Relaxed structures from a DFT study of interstitial H in amorphous InGaZnO4 of low density (5.24 g/cm³)

They can include metastable forms and reference structures, such as a clean host or a free molecule. Learned potentials proposed many of the starting structures, and made any amorphous part.

A periodic cell (Ga24HIn24O96Zn24, charge -1), relaxed in HSE06:
169
Lattice="13.4954 0 0 0 13.4954 0 0 0 13.4954" pbc="T T T"
O 9.744 1.572 0.141
Zn 11.733 1.753 0.067
O 9.945 9.607 0.074
O 4.672 11.119 0.189
O 4.514 0.966 0.319
Ga 5.997 7.738 0.311
In 8.921 13.186 0.301
O 1.935 12.566 0.482
O 12.987 0.258 0.633
O 2.538 6.272 0.628
O 12.792 10.38 0.593
Ga 0.746 5.896 0.715
O 6.013 5.932 0.748
O 2.003 9.539 0.711
Zn 8.485 2.823 0.799
O 0.565 4.06 0.912
Ga 11.076 10.564 1.101
O 10.624 12.32 1.071
Zn 2.158 2.979 1.205
Zn 8.912 8.346 1.226
In 5.822 12.495 1.162
Zn 3.022 11.049 1.265
O 4.635 8.038 1.541
Zn 0.373 9.104 1.626
O 3.806 3.703 1.67
O 13.387 7.131 1.749
In 4.173 5.725 1.831
Zn 1.041 0.067 1.929
O 7.828 12.429 1.872
O 11.799 2.155 2.051
O 10.262 7.55 2.336
In 11.637 0.065 2.357
In 4.461 1.889 2.432
Zn 13.112 3.529 2.47
O 8.775 3.21 2.635
Zn 11.72 6.427 2.649
O 2.133 1.515 2.651
O 5.032 13.473 2.846
O 6.066 10.828 2.888
O 11.471 4.539 2.976
Zn 4.857 9.258 3.008
O 8.487 9.39 2.969
O 11.215 10.302 2.976
O 5.998 3.082 3.147
H 1.44 5.241 3.113
Ga 7.89 11.098 3.146
Ga 10.46 2.769 3.241
O 3.402 10.729 3.292
O 13.26 12.68 3.257
O 10.121 0.846 3.512
O 0.45 9.725 3.468
Ga 10.144 8.895 3.569
Zn 0.938 6.664 3.695
O 4.446 5.878 3.819
Ga 12.762 10.997 3.849
Ga 7.58 2.837 3.984
In 4.848 11.961 4.221
O 0.115 3.215 4.343
Zn 2.105 9.735 4.443
O 12.605 6.508 4.539
O 2.211 7.808 4.467
O 8.941 11.819 4.493
In 1.819 2.233 4.603
Ga 8.956 0.144 4.724
O 3.839 2.603 4.783
In 5.159 4.247 4.766
O 5.095 8.618 4.896
In 12.072 4.451 5.027
O 7.668 1.364 5.069
O 10.442 3.143 5.079
O 10.406 8.42 5.297
O 7.159 4.017 5.403
In 3.809 7.058 5.456
O 6.354 11.18 5.595
O 12.261 11.153 5.612
Zn 10.417 11.636 5.898
Ga 6.251 9.405 6.019
O 4.335 12.968 5.995
O 2.06 1.041 6.303
Zn 4.209 1.407 6.261
In 11.992 7.329 6.343
O 2.107 10.647 6.292
O 9.894 0.005 6.368
O 4.666 5.421 6.492
Zn 10.449 1.905 6.588
O 7.629 8.42 6.764
Ga 9.402 8.811 6.779
Zn 2.505 12.569 6.808
O 12.034 5.269 6.942
O -0.001 8.519 7.025
In 7.304 2.974 7.137
O 12.225 2.25 7.183
In 0.08 10.667 7.171
O 3.022 7.796 7.32
O 9.691 10.523 7.337
In 5.697 11.976 7.403
O 5.436 2.078 7.585
In 0.537 1.329 7.709
O 5.508 9.754 7.749
O 0.992 3.471 7.799
O 10.571 7.853 7.846
In 3.419 9.793 7.839
Ga 12.704 3.891 7.921
O 0.81 12.638 7.896
Zn 8.812 0.005 8.032
O 8.914 2.069 8.008
Ga 1.345 7.824 8.049
Ga 5.118 5.337 8.254
O 3.766 11.875 8.39
O 6.953 13.15 8.413
Zn 6.855 8.042 8.534
O 6.827 4.567 8.557
O 12.358 10.938 8.848
Zn 1.856 4.641 9.009
O 1.662 9.458 8.991
Ga 10.544 10.808 8.957
O 0.859 6.391 9.06
O 5.435 6.948 9.137
O 3.787 4.546 9.214
O 9.935 12.497 9.286
In 5.719 1.178 9.414
O 8.418 7.157 9.488
Ga 10.156 7.807 9.636
O 13.383 1.059 9.657
O 12.175 3.824 9.672
Ga 7.818 5.433 9.912
In 0.085 12.456 9.918
Zn 8.906 2.406 10.051
O 9.914 9.55 10.232
Ga 3.683 12.156 10.241
O 9.207 4.316 10.29
Zn 10.911 5.032 10.379
Ga 12.174 2.132 10.476
O 11.479 6.845 10.524
O 10.486 1.429 10.644
O 7.299 1.531 10.686
O 5.237 13.03 10.664
Ga 1.856 9.745 10.835
O 3.604 10.396 10.844
O 2.322 13.203 10.823
Ga 3.64 3.804 10.935
O 1.804 4.036 10.919
In 0.108 6.812 10.929
Ga 10.442 13.101 10.942
O 4.503 2.185 10.97
Zn 5.174 6.65 11.006
Zn 7.073 12.479 11.236
O 6.896 10.536 11.278
O 0.692 11.023 11.315
O 6.966 5.811 11.481
O 12.135 12.708 11.478
O 1.617 8.098 11.604
O 9.109 12.217 11.902
O 4.515 4.995 12.011
In 8.704 9.98 12.004
Zn 5.18 10.159 12.068
O 12.558 2.76 12.158
O 4.852 8.105 12.306
In 5.971 1.615 12.4
Ga 0.682 3.622 12.357
O 0.085 5.549 12.485
In 2.831 0.513 12.643
Ga 6.194 4.812 12.81
O 1.855 2.264 12.959
In 13.474 12.001 13.043
O 6.935 13.388 13.052
O 6.927 3.229 13.295
In 3.008 8.085 13.323
O 7.559 8.501 13.425

A periodic cell (Ga24HIn24O96Zn24, charge +1), relaxed in r2SCAN:
169
Lattice="13.4954 0 0 0 13.4954 0 0 0 13.4954" pbc="T T T"
Zn 11.781 1.711 0.107
O 9.973 9.575 0.05
O 4.678 11.082 0.147
O 9.811 1.551 0.186
O 4.506 0.991 0.343
Ga 6.038 7.746 0.284
In 8.939 13.173 0.324
O 1.966 12.553 0.457
O 12.813 10.367 0.622
O 13.017 0.236 0.676
Ga 0.725 5.94 0.712
O 6.157 5.921 0.723
O 2.519 6.288 0.652
O 2.037 9.52 0.74
Zn 8.533 2.794 0.791
O 0.632 4.108 0.97
Ga 11.078 10.523 1.103
O 10.649 12.284 1.071
In 5.832 12.466 1.149
Zn 2.121 2.862 1.223
Zn 8.916 8.352 1.204
Zn 3.043 11.06 1.228
In 4.271 5.657 1.609
O 4.675 7.929 1.554
Zn 0.388 9.096 1.566
O 3.688 3.709 1.8
O 13.419 7.109 1.874
O 7.835 12.411 1.891
Zn 1.072 13.48 1.943
O 11.878 2.094 2.138
O 10.243 7.532 2.317
Zn 13.117 3.517 2.443
In 11.662 13.486 2.399
In 4.481 1.886 2.456
O 8.81 3.206 2.628
Zn 11.646 6.367 2.635
O 2.12 1.446 2.671
O 6.047 10.791 2.852
O 5.09 13.478 2.853
O 11.495 4.504 2.985
Zn 4.848 9.229 2.971
O 8.463 9.362 2.963
O 11.218 10.236 2.98
O 5.999 3.186 3.125
Ga 7.88 11.075 3.158
O 13.309 12.541 3.25
Ga 10.48 2.716 3.257
O 3.397 10.719 3.259
O 10.105 0.805 3.496
O 0.427 9.538 3.538
Ga 10.108 8.853 3.584
H 3.103 5.235 3.754
O 3.98 5.648 3.791
Zn 0.529 7.506 3.901
Ga 12.747 10.893 3.873
Ga 7.594 2.876 3.958
O 0.432 3.609 4.246
In 4.857 11.951 4.206
O 2.291 7.832 4.395
O 12.503 6.563 4.542
Zn 2.176 9.8 4.475
O 8.924 11.806 4.512
In 1.804 2.182 4.613
Ga 8.942 0.14 4.737
O 3.861 2.541 4.756
In 5.164 4.169 4.847
O 5.147 8.475 4.83
In 12.144 4.429 5.037
O 7.676 1.408 5.076
O 10.521 3.099 5.085
O 10.37 8.426 5.32
O 7.182 4.051 5.395
In 3.762 7.102 5.569
O 6.347 11.113 5.559
O 12.252 11.094 5.627
Zn 10.415 11.624 5.897
Ga 6.243 9.337 5.984
O 4.351 12.938 5.992
O 2.085 1.018 6.306
Zn 4.226 1.361 6.263
O 2.138 10.621 6.302
O 9.908 0 6.367
In 11.91 7.309 6.412
O 4.664 5.431 6.468
Zn 10.512 1.876 6.614
O 7.616 8.377 6.756
Ga 9.367 8.849 6.797
Zn 2.528 12.543 6.819
O 0.026 8.484 6.911
O 12.063 5.258 6.954
O 12.319 2.283 7.086
In 7.355 2.916 7.1
In 0.093 10.647 7.197
O 3.005 7.785 7.398
O 9.638 10.566 7.352
In 5.736 11.933 7.39
O 5.428 2.112 7.557
In 0.586 1.323 7.75
O 5.509 9.702 7.731
O 1.056 3.47 7.839
Ga 12.761 3.892 7.942
O 10.555 7.918 7.883
O 0.843 12.623 7.908
O 8.971 2.049 8.009
In 3.425 9.789 7.951
Zn 8.827 13.488 8.039
Ga 1.29 7.815 8.052
Ga 5.14 5.315 8.256
O 3.793 11.88 8.389
O 6.953 13.169 8.398
O 6.841 4.544 8.508
Zn 6.835 8.066 8.541
O 12.354 10.93 8.857
Zn 1.885 4.666 9.044
O 0.814 6.368 9.045
O 1.574 9.467 8.976
Ga 10.536 10.819 8.962
O 5.423 6.942 9.121
O 3.814 4.572 9.268
O 9.955 12.521 9.295
In 5.693 1.19 9.4
O 8.399 7.174 9.475
O 13.372 1.066 9.676
O 12.208 3.822 9.688
Ga 10.132 7.824 9.67
Ga 7.836 5.429 9.844
In 0.089 12.453 9.933
Zn 8.905 2.391 10.045
O 9.211 4.301 10.24
O 9.909 9.572 10.244
Ga 3.684 12.151 10.239
Zn 10.905 5.029 10.333
Ga 12.176 2.139 10.523
O 11.46 6.837 10.516
O 10.481 1.45 10.682
O 7.296 1.513 10.675
O 5.22 13.05 10.696
Ga 1.83 9.727 10.827
O 3.603 10.346 10.758
O 2.293 13.18 10.801
In 0.081 6.792 10.928
O 4.467 2.187 10.996
Ga 3.645 3.832 11.001
O 1.814 4.141 10.98
Zn 5.175 6.63 10.989
Ga 10.447 13.116 10.96
O 6.889 10.559 11.221
Zn 7.089 12.507 11.217
O 0.672 10.991 11.334
O 6.971 5.8 11.414
O 12.144 12.734 11.505
O 1.625 8.07 11.594
O 9.108 12.224 11.905
In 8.698 10.003 11.997
Zn 5.193 10.156 12.011
O 4.537 4.994 12.12
O 12.564 2.77 12.21
O 4.875 8.091 12.29
In 5.974 1.603 12.403
Ga 0.678 3.656 12.386
O 0.012 5.57 12.531
In 2.851 0.526 12.605
Ga 6.298 4.792 12.764
O 1.846 2.272 12.946
In 13.476 11.998 13.048
O 6.947 13.381 13.058
O 6.97 3.204 13.307
In 3.021 8.081 13.285
O 7.569 8.552 13.4

A periodic cell (Ga24HIn24O96Zn24, charge +1), relaxed in HSE06:
169
Lattice="13.4954 0 0 0 13.4954 0 0 0 13.4954" pbc="T T T"
O 9.973 9.569 0.048
Zn 11.775 1.725 0.1
O 9.801 1.549 0.193
O 4.693 11.101 0.171
O 4.502 1.023 0.324
Ga 6.038 7.734 0.288
In 8.942 13.175 0.325
O 1.947 12.55 0.472
O 12.803 10.374 0.595
O 12.996 0.229 0.667
Ga 0.74 5.932 0.705
O 6.133 5.908 0.715
O 2.533 6.293 0.661
Zn 8.533 2.813 0.789
O 2.059 9.506 0.755
O 0.634 4.113 0.978
Ga 11.076 10.522 1.099
O 10.63 12.274 1.1
Zn 2.134 2.884 1.229
Zn 8.921 8.336 1.198
Zn 3.048 11.061 1.23
In 5.853 12.465 1.159
Zn 0.386 9.113 1.547
In 4.271 5.67 1.628
O 4.696 7.922 1.569
O 3.707 3.718 1.804
O 13.426 7.108 1.852
O 7.843 12.407 1.881
Zn 1.053 13.491 1.947
O 11.87 2.096 2.129
O 10.222 7.5 2.328
In 11.653 -0.001 2.389
In 4.489 1.891 2.435
Zn 13.117 3.509 2.449
O 8.808 3.203 2.634
Zn 11.655 6.366 2.621
O 2.115 1.457 2.679
O 5.074 13.481 2.833
O 6.062 10.806 2.867
O 11.501 4.505 2.983
Zn 4.872 9.233 2.985
O 8.476 9.368 2.95
O 11.23 10.196 2.965
O 5.99 3.172 3.144
Ga 7.893 11.076 3.15
O 13.279 12.54 3.24
Ga 10.481 2.72 3.258
O 3.418 10.724 3.277
O 10.123 0.81 3.507
O 0.431 9.548 3.522
Ga 10.104 8.831 3.579
H 3.109 5.233 3.765
O 3.982 5.645 3.796
Zn 0.533 7.513 3.874
Ga 12.738 10.888 3.86
Ga 7.591 2.871 3.96
In 4.865 11.967 4.201
O 0.426 3.59 4.257
O 2.286 7.827 4.413
O 12.512 6.571 4.542
Zn 2.178 9.799 4.465
O 8.924 11.811 4.503
In 1.813 2.187 4.616
Ga 8.947 0.141 4.728
O 3.851 2.564 4.783
In 5.161 4.172 4.848
O 5.155 8.468 4.843
In 12.15 4.443 5.021
O 7.681 1.401 5.055
O 10.545 3.108 5.08
O 10.362 8.404 5.316
O 7.17 4.038 5.399
In 3.764 7.11 5.573
O 6.324 11.124 5.564
O 12.248 11.09 5.612
Zn 10.409 11.625 5.897
Ga 6.228 9.353 5.996
O 4.33 12.943 5.981
O 2.06 1.028 6.306
Zn 4.225 1.368 6.272
O 2.103 10.627 6.302
O 9.901 0 6.361
In 11.914 7.303 6.408
O 4.677 5.449 6.457
Zn 10.506 1.877 6.603
O 7.61 8.409 6.771
Ga 9.372 8.831 6.795
Zn 2.504 12.551 6.813
O 12.082 5.253 6.933
O 13.494 8.487 6.959
O 12.307 2.26 7.111
In 7.346 2.936 7.113
In 0.069 10.653 7.185
O 9.667 10.539 7.347
O 2.986 7.801 7.381
In 5.699 11.938 7.382
O 5.443 2.107 7.566
O 5.466 9.727 7.713
In 0.575 1.324 7.753
O 1.033 3.464 7.851
Ga 12.742 3.878 7.933
O 10.546 7.881 7.875
In 3.395 9.804 7.917
O 0.814 12.625 7.905
O 8.953 2.055 8
Zn 8.815 13.485 8.028
Ga 1.288 7.824 8.07
Ga 5.139 5.326 8.248
O 6.936 13.166 8.348
O 3.769 11.882 8.391
O 6.843 4.561 8.507
Zn 6.857 8.034 8.539
O 12.346 10.931 8.85
O 1.598 9.464 8.995
Ga 10.53 10.814 8.965
Zn 1.866 4.66 9.055
O 0.829 6.39 9.084
O 5.426 6.945 9.118
O 3.807 4.579 9.238
O 9.929 12.505 9.301
In 5.729 1.176 9.393
O 8.416 7.157 9.48
O 13.375 1.054 9.677
O 12.185 3.809 9.674
Ga 10.143 7.816 9.668
Ga 7.842 5.421 9.856
In 0.065 12.448 9.918
Zn 8.918 2.386 10.046
O 9.911 9.559 10.243
Ga 3.691 12.165 10.243
O 9.211 4.299 10.262
Zn 10.912 5.019 10.366
Ga 12.182 2.133 10.515
O 11.464 6.837 10.533
O 10.494 1.436 10.678
O 7.319 1.478 10.674
O 5.244 13.04 10.665
Ga 1.839 9.751 10.837
O 3.6 10.377 10.801
O 2.329 13.205 10.831
In 0.076 6.825 10.945
O 4.538 2.211 10.958
Ga 3.674 3.825 10.958
O 1.84 4.082 10.971
Zn 5.184 6.639 10.99
Ga 10.439 13.108 10.956
Zn 7.094 12.504 11.241
O 6.905 10.557 11.261
O 0.688 11.028 11.325
O 6.974 5.801 11.417
O 12.133 12.714 11.491
O 1.599 8.105 11.621
O 9.118 12.22 11.924
In 8.709 9.995 12.002
Zn 5.194 10.165 12.03
O 4.544 4.993 12.082
O 12.573 2.775 12.196
O 4.865 8.091 12.306
In 5.983 1.602 12.39
Ga 0.698 3.638 12.376
O 0.063 5.565 12.512
In 2.836 0.516 12.642
Ga 6.286 4.789 12.754
O 1.828 2.251 12.974
In 13.464 12.007 13.037
O 6.947 13.395 13.074
O 6.972 3.206 13.284
In 3.019 8.075 13.287
O 7.573 8.521 13.394

A periodic cell (Ga24HIn24O96Zn24, charge +1), relaxed in r2SCAN:
169
Lattice="13.4954 0 0 0 13.4954 0 0 0 13.4954" pbc="T T T"
O 9.946 9.571 0.019
O 9.74 1.59 0.139
Zn 11.711 1.737 0.076
O 4.69 11.108 0.158
In 8.911 13.19 0.228
O 4.53 0.919 0.342
Ga 6.018 7.726 0.338
O 1.963 12.609 0.383
O 12.999 0.279 0.64
O 12.764 10.385 0.551
Ga 0.736 5.899 0.702
O 1.999 9.571 0.74
O 6.066 5.926 0.79
O 2.522 6.272 0.759
Zn 8.492 2.816 0.854
O 0.625 4.067 0.964
Ga 11.037 10.564 1.043
O 10.637 12.331 0.985
In 5.801 12.545 1.143
Zn 2.17 2.885 1.179
Zn 8.901 8.35 1.189
Zn 3.026 11.125 1.184
Zn 0.304 9.072 1.457
O 3.798 3.663 1.637
O 4.659 8.027 1.583
O 13.385 7.091 1.817
O 7.831 12.418 1.804
Zn 1.077 0.057 1.879
In 4.229 5.665 1.854
O 11.806 2.111 2.085
O 10.253 7.549 2.289
In 11.643 0.009 2.358
Zn 13.103 3.475 2.433
In 4.493 1.916 2.512
Zn 11.623 6.35 2.616
O 2.132 1.48 2.657
O 8.778 3.211 2.681
O 5.12 0.017 2.908
O 8.458 9.371 2.939
O 11.149 10.304 2.921
O 6.072 10.862 2.9
O 11.484 4.498 2.981
Zn 4.919 9.294 2.993
Ga 7.905 11.101 3.09
O 5.99 3.218 3.165
O 3.434 10.841 3.192
O 13.304 12.551 3.172
Ga 10.454 2.719 3.27
O 0.316 9.522 3.427
O 10.122 0.803 3.52
Ga 10.114 8.873 3.551
Zn 0.536 7.462 3.801
Ga 12.701 10.921 3.792
O 4.248 5.792 3.87
Ga 7.552 2.89 4.022
Zn 2.131 9.816 4.101
O 0.344 3.491 4.253
O 2.259 7.9 4.309
In 4.905 11.987 4.276
O 12.528 6.547 4.527
O 8.885 11.829 4.479
In 1.827 2.191 4.621
Ga 8.907 0.161 4.723
O 3.876 2.543 4.79
In 5.119 4.259 4.872
O 5.132 8.629 4.871
In 12.128 4.426 5.027
O 7.624 1.385 5.067
O 10.494 3.111 5.099
O 10.437 8.44 5.28
In 3.783 7.13 5.42
O 7.135 4.056 5.469
O 12.176 11.15 5.539
O 6.346 11.116 5.676
Zn 10.331 11.629 5.863
Ga 6.307 9.324 6.046
O 1.924 10.64 6.032
O 4.347 12.909 6.107
O 2.087 0.974 6.297
Zn 4.21 1.355 6.289
O 9.845 0.006 6.375
In 11.968 7.302 6.396
H 2.362 9.868 6.446
Zn 10.46 1.882 6.613
O 4.596 5.517 6.558
O 7.664 8.259 6.702
Ga 9.393 8.789 6.747
O 12.095 5.248 6.946
Zn 2.598 12.407 6.93
O 0.021 8.547 6.963
O 12.28 2.232 7.111
In 13.451 10.699 7.109
In 7.279 3.036 7.222
O 3.038 8.069 7.209
O 9.649 10.508 7.317
In 5.736 11.87 7.509
O 5.401 2.104 7.616
In 0.579 1.28 7.699
O 1.054 3.431 7.796
O 10.555 7.843 7.848
Ga 12.759 3.852 7.915
O 5.822 9.649 7.929
O 0.869 12.544 7.877
Zn 8.773 0.019 8.038
O 8.906 2.083 8.029
Ga 1.374 7.894 8.008
Ga 5.079 5.483 8.308
O 3.807 11.531 8.405
O 6.95 13.112 8.548
O 6.789 4.741 8.57
Zn 6.975 8.103 8.624
In 3.956 9.226 8.755
O 12.352 10.906 8.85
Ga 10.523 10.803 8.928
Zn 1.915 4.629 8.963
O 0.945 6.393 8.97
O 1.784 9.343 9.108
O 5.221 7.22 9.189
O 9.963 12.512 9.231
O 3.822 4.635 9.327
In 5.634 1.172 9.44
O 13.389 1.018 9.636
O 8.423 7.184 9.565
O 12.213 3.788 9.663
Ga 10.198 7.802 9.651
In 0.131 12.408 9.919
Ga 7.844 5.443 9.961
Zn 8.9 2.398 10.07
O 9.928 9.548 10.211
Ga 3.663 12.034 10.2
O 9.223 4.314 10.288
Zn 10.938 5.009 10.332
Ga 12.182 2.093 10.478
O 11.537 6.807 10.465
O 10.475 1.418 10.645
O 7.194 1.722 10.664
O 5.163 12.984 10.664
O 2.295 13.098 10.731
O 3.665 10.203 10.796
O 1.754 4.138 10.924
In 0.19 6.686 10.875
Ga 1.799 9.641 10.943
Ga 10.453 13.079 10.904
Ga 3.581 3.807 11.023
O 4.336 2.112 11.061
Zn 5.105 6.605 11.053
O 6.872 10.475 11.171
Zn 7.03 12.422 11.157
O 0.692 10.965 11.355
O 6.898 5.808 11.475
O 12.152 12.707 11.455
O 1.632 7.992 11.713
O 9.089 12.194 11.829
In 8.694 9.97 11.955
O 4.482 4.972 12.114
Zn 5.256 10.103 12.129
O 12.547 2.734 12.167
O 4.85 8.077 12.344
In 5.971 1.638 12.429
Ga 0.654 3.624 12.364
In 2.905 0.555 12.501
O 0.017 5.525 12.518
Ga 6.2 4.798 12.848
O 1.863 2.274 12.898
In 13.47 12.034 13.036
O 6.927 13.359 12.954
O 6.935 3.227 13.355
In 3.041 8.072 13.434
O 7.537 8.545 13.405

A periodic cell (Ga24HIn24O96Zn24, charge +1), relaxed in HSE06:
169
Lattice="13.4954 0 0 0 13.4954 0 0 0 13.4954" pbc="T T T"
O 9.949 9.557 0.023
Zn 11.72 1.749 0.073
O 9.744 1.584 0.156
O 4.695 11.138 0.159
O 4.533 0.926 0.315
Ga 6.016 7.714 0.345
In 8.92 13.195 0.252
O 1.939 12.589 0.407
O 12.753 10.384 0.524
O 12.978 0.26 0.636
Ga 0.753 5.887 0.691
O 2.018 9.556 0.746
Zn 8.497 2.835 0.841
O 6.043 5.912 0.784
O 2.536 6.27 0.77
O 0.633 4.065 0.96
Ga 11.035 10.551 1.048
O 10.614 12.31 1.034
In 5.806 12.561 1.139
Zn 2.174 2.875 1.186
Zn 8.9 8.33 1.187
Zn 3.036 11.113 1.193
Zn 0.308 9.086 1.441
O 4.67 8.025 1.588
O 3.793 3.656 1.662
O 13.394 7.084 1.794
O 7.822 12.415 1.802
Zn 1.057 0.045 1.895
In 4.232 5.652 1.864
O 11.817 2.11 2.085
O 10.22 7.509 2.308
In 11.638 0.015 2.353
Zn 13.116 3.471 2.439
In 4.495 1.922 2.525
Zn 11.632 6.35 2.594
O 2.114 1.476 2.675
O 8.784 3.212 2.677
O 5.086 0.016 2.884
O 8.463 9.374 2.929
O 11.166 10.245 2.913
O 6.073 10.869 2.907
O 11.5 4.499 2.97
Zn 4.938 9.288 3.007
Ga 7.903 11.098 3.084
O 5.987 3.218 3.171
O 3.441 10.828 3.212
O 13.272 12.539 3.172
Ga 10.462 2.724 3.263
O 0.329 9.53 3.411
O 10.14 0.81 3.519
Ga 10.099 8.844 3.553
Zn 0.535 7.466 3.778
Ga 12.692 10.905 3.787
O 4.245 5.788 3.871
Ga 7.554 2.883 4.012
Zn 2.132 9.806 4.121
O 0.356 3.497 4.264
In 4.898 11.996 4.259
O 2.243 7.89 4.352
O 12.528 6.559 4.528
O 8.889 11.827 4.466
In 1.834 2.201 4.626
Ga 8.913 0.157 4.697
O 3.874 2.558 4.798
In 5.125 4.265 4.866
O 5.14 8.6 4.879
O 7.613 1.355 5.001
In 12.14 4.444 5.006
O 10.527 3.121 5.084
O 10.423 8.418 5.282
In 3.78 7.124 5.425
O 7.129 4.033 5.468
O 12.171 11.135 5.532
O 6.306 11.107 5.665
Zn 10.323 11.631 5.862
O 1.895 10.637 6.047
Ga 6.292 9.324 6.051
O 4.321 12.917 6.08
O 2.069 0.998 6.304
Zn 4.218 1.367 6.298
O 9.842 0.013 6.355
In 11.968 7.3 6.395
O 4.619 5.53 6.545
H 2.329 9.873 6.466
Zn 10.46 1.89 6.594
O 7.66 8.282 6.715
Ga 9.397 8.776 6.753
O 12.106 5.247 6.923
Zn 2.575 12.417 6.921
O 13.493 8.549 7.003
O 12.274 2.219 7.131
In 13.426 10.706 7.108
In 7.265 3.076 7.245
O 3.026 8.057 7.223
O 9.672 10.491 7.315
In 5.7 11.876 7.478
O 5.406 2.13 7.625
In 0.575 1.295 7.708
O 1.032 3.44 7.814
O 10.554 7.823 7.85
Ga 12.739 3.849 7.906
O 5.795 9.659 7.922
O 0.846 12.55 7.875
Zn 8.764 0.032 8.012
O 8.892 2.108 8.01
Ga 1.365 7.895 8.027
Ga 5.073 5.5 8.301
O 3.796 11.547 8.398
O 6.921 13.15 8.422
O 6.787 4.764 8.578
Zn 6.963 8.101 8.617
In 3.942 9.242 8.741
O 12.335 10.928 8.843
Ga 10.509 10.812 8.934
Zn 1.884 4.638 8.995
O 0.931 6.418 9.019
O 1.797 9.336 9.125
O 5.223 7.225 9.187
O 9.917 12.505 9.246
O 3.81 4.659 9.302
In 5.681 1.161 9.421
O 13.398 1.014 9.639
O 12.187 3.781 9.649
O 8.427 7.192 9.564
Ga 10.197 7.808 9.652
In 0.115 12.411 9.908
Ga 7.849 5.458 9.969
Zn 8.915 2.404 10.062
O 9.932 9.55 10.216
Ga 3.692 12.049 10.197
O 9.218 4.325 10.299
Zn 10.943 5.006 10.362
Ga 12.19 2.094 10.472
O 11.524 6.819 10.494
O 10.49 1.414 10.639
O 5.215 12.968 10.616
O 7.237 1.653 10.661
O 3.676 10.214 10.785
O 2.342 13.105 10.766
O 1.794 4.058 10.921
In 0.161 6.751 10.902
Ga 1.815 9.667 10.95
Ga 10.444 13.081 10.905
O 4.416 2.133 11.013
Ga 3.626 3.797 10.976
Zn 5.116 6.618 11.055
O 6.896 10.484 11.222
Zn 7.045 12.428 11.219
O 0.71 10.999 11.343
O 12.143 12.693 11.441
O 6.907 5.821 11.48
O 1.603 8.034 11.739
O 9.108 12.197 11.865
In 8.711 9.969 11.968
O 4.499 4.965 12.081
Zn 5.256 10.103 12.139
O 12.562 2.739 12.156
In 5.979 1.639 12.408
Ga 0.684 3.598 12.354
O 4.84 8.079 12.359
In 2.887 0.52 12.549
O 0.077 5.519 12.492
Ga 6.2 4.8 12.836
O 1.844 2.227 12.927
In 13.455 12.034 13.027
O 6.939 13.387 12.985
O 6.943 3.229 13.323
In 3.045 8.06 13.448
O 7.537 8.514 13.404
